Relaxed structures: P-3m1 PdTe2(0001) on R-3m RbPrSe2(10-14)

12 cells of PdTe2(0001) on 4 of RbPrSe2(10-14), with [5-1-40] along [3-2-1-1]; the film is strained by −0.4% and −3.4% in the plane and +2.6% along its normal. The learned potential PET-MAD placed the film on the substrate, for up to three pairs of terminations. DFT then relaxed up to 6 Å on each side of the interface, with the rest of the substrate held and the rest of the film rigid, and the same atoms of each slab alone.

The interface (36 Pd, 24 Pr, 24 Rb, 48 Se and 72 Te atoms), relaxed in r2SCAN+rVV10:
204
Lattice="4.3778 9.3979 0 -13.1334 9.3979 0 0 0 46.08" pbc="T T F"
Se 0.003 1.775 6.56
Rb -10.939 8.479 6.625
Rb -6.561 8.479 6.625
Rb -2.183 8.479 6.625
Rb 2.195 8.479 6.625
Se -8.753 11.173 6.56
Se -4.375 11.173 6.56
Se 0.003 11.173 6.56
Pr -2.189 3.685 6.942
Pr -10.945 13.083 6.942
Pr -6.567 13.083 6.942
Pr -2.189 13.083 6.942
Se -4.378 5.785 6.952
Se 0 5.785 6.952
Se -8.756 15.183 6.952
Se -4.378 15.183 6.952
Se -2.189 3.831 9.853
Pr -4.379 5.929 9.945
Pr -0.002 5.929 9.945
Se -10.945 13.229 9.853
Se -6.567 13.229 9.853
Se -2.189 13.229 9.853
Pr -8.757 15.327 9.945
Pr -4.379 15.327 9.945
Rb 0.001 1.173 9.955
Rb -8.754 10.571 9.955
Rb -4.377 10.571 9.955
Rb 0.001 10.571 9.955
Se -10.949 7.962 10.141
Se -6.571 7.962 10.141
Se -2.193 7.962 10.141
Se 2.185 7.962 10.141
Se -4.378 5.931 12.999
Se 0 5.931 12.999
Se -8.756 15.329 12.999
Se -4.378 15.329 12.999
Rb -2.189 3.28 13.192
Pr -10.944 7.979 13.192
Pr -6.567 7.979 13.192
Pr -2.189 7.979 13.192
Pr 2.189 7.979 13.192
Rb -10.944 12.678 13.192
Rb -6.567 12.678 13.192
Rb -2.189 12.678 13.192
Se 0 0.629 13.384
Se -8.756 10.027 13.384
Se -4.378 10.027 13.384
Se 0 10.027 13.384
Se -10.944 7.97 16.195
Se -6.567 7.97 16.195
Se -2.189 7.97 16.195
Se 2.189 7.97 16.195
Pr 0 0.62 16.388
Rb -4.378 5.319 16.388
Rb 0 5.319 16.388
Pr -8.756 10.018 16.388
Pr -4.378 10.018 16.388
Pr 0 10.018 16.388
Rb -8.756 14.717 16.388
Rb -4.378 14.717 16.388
Se -2.189 2.668 16.58
Se -10.945 12.066 16.58
Se -6.567 12.066 16.58
Se -2.189 12.066 16.58
Se -0.003 0.619 19.405
Se -8.752 10.022 19.408
Se -4.385 10.027 19.378
Se 0.003 10.018 19.379
Rb -2.184 7.38 19.549
Pr -2.188 2.657 19.586
Rb -6.578 7.392 19.595
Rb 2.195 7.387 19.622
Pr -10.949 12.05 19.609
Pr -6.574 12.061 19.598
Pr -2.185 12.059 19.586
Rb -6.568 16.791 19.611
Se -4.383 4.732 19.703
Se 0.003 4.728 19.785
Se -8.762 14.128 19.798
Se -4.378 14.125 19.779
Se -2.227 2.715 22.546
Se -2.154 12.1 22.535
Pr -4.369 4.782 22.635
Se -10.968 12.098 22.561
Se -6.561 12.131 22.575
Pr -0.039 4.766 22.713
Rb -4.387 9.486 22.743
Pr -8.777 14.146 22.734
Pr -4.352 14.136 22.71
Rb 0.011 9.392 22.765
Se -2.212 6.751 22.851
Rb -8.761 9.477 22.947
Rb -0.008 0.096 22.967
Se -6.567 6.749 22.982
Se 2.179 6.71 23.011
Se -6.554 16.145 22.97
Te -3.661 12.779 26.019
Te -10.457 13.52 26.044
Te -6.927 15.043 26.024
Te -1.019 2.566 26.084
Te -4.317 4.895 26.068
Te -0.682 6.463 26.063
Te -7.649 7.251 26.056
Te 2.952 8.103 26.101
Te -10.919 9.609 26.099
Te -0.33 10.42 26.131
Te -7.24 11.131 26.091
Te -3.946 8.817 26.154
Pd -0.052 0.509 27.547
Pd -3.324 2.85 27.504
Pd 0.339 4.412 27.496
Pd -6.63 5.186 27.461
Pd -2.956 6.735 27.502
Pd -9.945 7.517 27.475
Pd 0.665 8.331 27.507
Pd -6.258 9.074 27.523
Pd -2.622 10.69 27.513
Pd -9.533 11.444 27.491
Pd -5.909 13.002 27.493
Pd -9.199 15.394 27.488
Te -8.564 9.347 28.842
Te -8.187 13.319 28.837
Te -4.551 14.855 28.832
Te -1.949 4.679 28.885
Te 1.64 6.264 28.895
Te -5.265 6.999 28.901
Te -1.623 8.605 28.892
Te 2.037 10.178 28.893
Te -4.902 10.932 28.927
Te -11.799 11.754 28.928
Te -1.255 12.531 28.894
Te -7.862 17.215 28.915
Te -1.023 2.599 31.356
Te -4.307 4.948 31.356
Te -0.658 6.514 31.356
Te -7.59 7.298 31.356
Te 2.99 8.081 31.356
Te -3.942 8.864 31.356
Te -10.873 9.647 31.356
Te -0.293 10.43 31.356
Te -7.225 11.213 31.356
Te -3.577 12.78 31.356
Te -10.508 13.563 31.356
Te -6.86 15.129 31.356
Pd -0.031 0.524 32.77
Pd -3.314 2.874 32.77
Pd 0.334 4.44 32.77
Pd -6.598 5.223 32.77
Pd -2.949 6.789 32.77
Pd -9.881 7.572 32.77
Pd 0.699 8.356 32.77
Pd -6.233 9.139 32.77
Pd -2.585 10.705 32.77
Pd -9.516 11.488 32.77
Pd -5.868 13.055 32.77
Pd -9.151 15.404 32.77
Te -1.956 4.714 34.185
Te 1.693 6.28 34.185
Te -5.239 7.063 34.185
Te -1.591 8.63 34.185
Te -8.522 9.413 34.185
Te 2.057 10.196 34.185
Te -4.874 10.979 34.185
Te -11.806 11.762 34.185
Te -1.226 12.545 34.185
Te -8.158 13.329 34.185
Te -4.509 14.895 34.185
Te -7.793 17.244 34.185
Te -0.957 2.641 36.682
Te -4.24 4.99 36.682
Te -0.592 6.556 36.682
Te -7.524 7.34 36.682
Te 3.056 8.123 36.682
Te -3.876 8.906 36.682
Te -10.807 9.689 36.682
Te -0.227 10.472 36.682
Te -7.159 11.255 36.682
Te -3.511 12.822 36.682
Te -10.442 13.605 36.682
Te -6.794 15.171 36.682
Pd 0.038 0.568 38.072
Pd -3.245 2.917 38.072
Pd 0.403 4.483 38.072
Pd -6.528 5.266 38.072
Pd -2.88 6.833 38.072
Pd -9.812 7.616 38.072
Pd 0.768 8.399 38.072
Pd -6.163 9.182 38.072
Pd -2.515 10.748 38.072
Pd -9.447 11.532 38.072
Pd -5.798 13.098 38.072
Pd -9.082 15.447 38.072
Te -1.883 4.761 39.49
Te 1.765 6.327 39.49
Te -5.166 7.11 39.49
Te -1.518 8.676 39.49
Te -8.45 9.459 39.49
Te 2.13 10.243 39.49
Te -4.801 11.026 39.49
Te -11.733 11.809 39.49
Te -1.153 12.592 39.49
Te -8.085 13.375 39.49
Te -4.437 14.941 39.49
Te -7.72 17.291 39.49

The strained slab of P-3m1 PdTe2(0001) alone (36 Pd and 72 Te atoms), relaxed in r2SCAN+rVV10:
108
Lattice="4.3778 9.3979 0 -13.1334 9.3979 0 0 0 26.88" pbc="T T F"
Te -1.064 2.566 6.724
Te -4.347 4.917 6.721
Te -0.698 6.482 6.722
Te -7.629 7.267 6.723
Te 2.95 8.049 6.723
Te -3.982 8.831 6.721
Te -10.913 9.615 6.721
Te -0.335 10.399 6.721
Te -7.265 11.181 6.723
Te -3.617 12.748 6.722
Te -10.548 13.53 6.723
Te -6.9 15.097 6.723
Pd -0.067 0.493 8.139
Pd -3.353 2.844 8.138
Pd 0.296 4.41 8.138
Pd -6.634 5.192 8.138
Pd -2.987 6.759 8.138
Pd -9.917 7.543 8.139
Pd 0.661 8.327 8.139
Pd -6.269 9.109 8.139
Pd -2.623 10.673 8.138
Pd -9.554 11.457 8.139
Pd -5.904 13.024 8.139
Pd -9.188 15.373 8.14
Te -1.993 4.684 9.526
Te 1.655 6.251 9.526
Te -5.276 7.034 9.526
Te -1.628 8.6 9.527
Te -8.557 9.384 9.527
Te 2.022 10.168 9.526
Te -4.911 10.95 9.527
Te -11.843 11.733 9.527
Te -1.264 12.516 9.526
Te -8.194 13.298 9.527
Te -4.545 14.866 9.526
Te -7.829 17.214 9.527
Te -0.987 2.619 12.024
Te -4.27 4.969 12.024
Te -0.622 6.535 12.024
Te -7.554 7.318 12.024
Te 3.026 8.102 12.024
Te -3.906 8.885 12.024
Te -10.837 9.668 12.024
Te -0.257 10.451 12.024
Te -7.189 11.234 12.024
Te -3.541 12.801 12.024
Te -10.472 13.584 12.024
Te -6.824 15.15 12.024
Pd 0.005 0.545 13.439
Pd -3.278 2.895 13.439
Pd 0.37 4.461 13.439
Pd -6.561 5.244 13.439
Pd -2.913 6.81 13.439
Pd -9.845 7.593 13.439
Pd 0.735 8.377 13.439
Pd -6.197 9.16 13.439
Pd -2.548 10.726 13.439
Pd -9.48 11.509 13.439
Pd -5.832 13.076 13.439
Pd -9.115 15.425 13.439
Te -1.92 4.735 14.853
Te 1.729 6.301 14.853
Te -5.203 7.084 14.853
Te -1.555 8.651 14.853
Te -8.486 9.434 14.853
Te 2.094 10.217 14.853
Te -4.838 11 14.853
Te -11.77 11.783 14.853
Te -1.19 12.566 14.853
Te -8.121 13.35 14.853
Te -4.473 14.916 14.853
Te -7.756 17.265 14.853
Te -0.921 2.662 17.351
Te -4.204 5.011 17.351
Te -0.556 6.577 17.351
Te -7.488 7.36 17.351
Te 3.092 8.144 17.351
Te -3.839 8.927 17.351
Te -10.771 9.71 17.351
Te -0.191 10.493 17.351
Te -7.123 11.276 17.351
Te -3.475 12.843 17.351
Te -10.406 13.626 17.351
Te -6.758 15.192 17.351
Pd 0.075 0.589 18.741
Pd -3.209 2.938 18.741
Pd 0.44 4.504 18.741
Pd -6.492 5.287 18.741
Pd -2.844 6.854 18.741
Pd -9.775 7.637 18.741
Pd 0.804 8.42 18.741
Pd -6.127 9.203 18.741
Pd -2.479 10.77 18.741
Pd -9.411 11.553 18.741
Pd -5.762 13.119 18.741
Pd -9.046 15.469 18.741
Te -1.847 4.782 20.159
Te 1.801 6.348 20.159
Te -5.13 7.131 20.159
Te -1.482 8.697 20.159
Te -8.413 9.48 20.159
Te 2.166 10.264 20.159
Te -4.765 11.047 20.159
Te -11.697 11.83 20.159
Te -1.117 12.613 20.159
Te -8.049 13.396 20.159
Te -4.4 14.963 20.159
Te -7.684 17.312 20.159
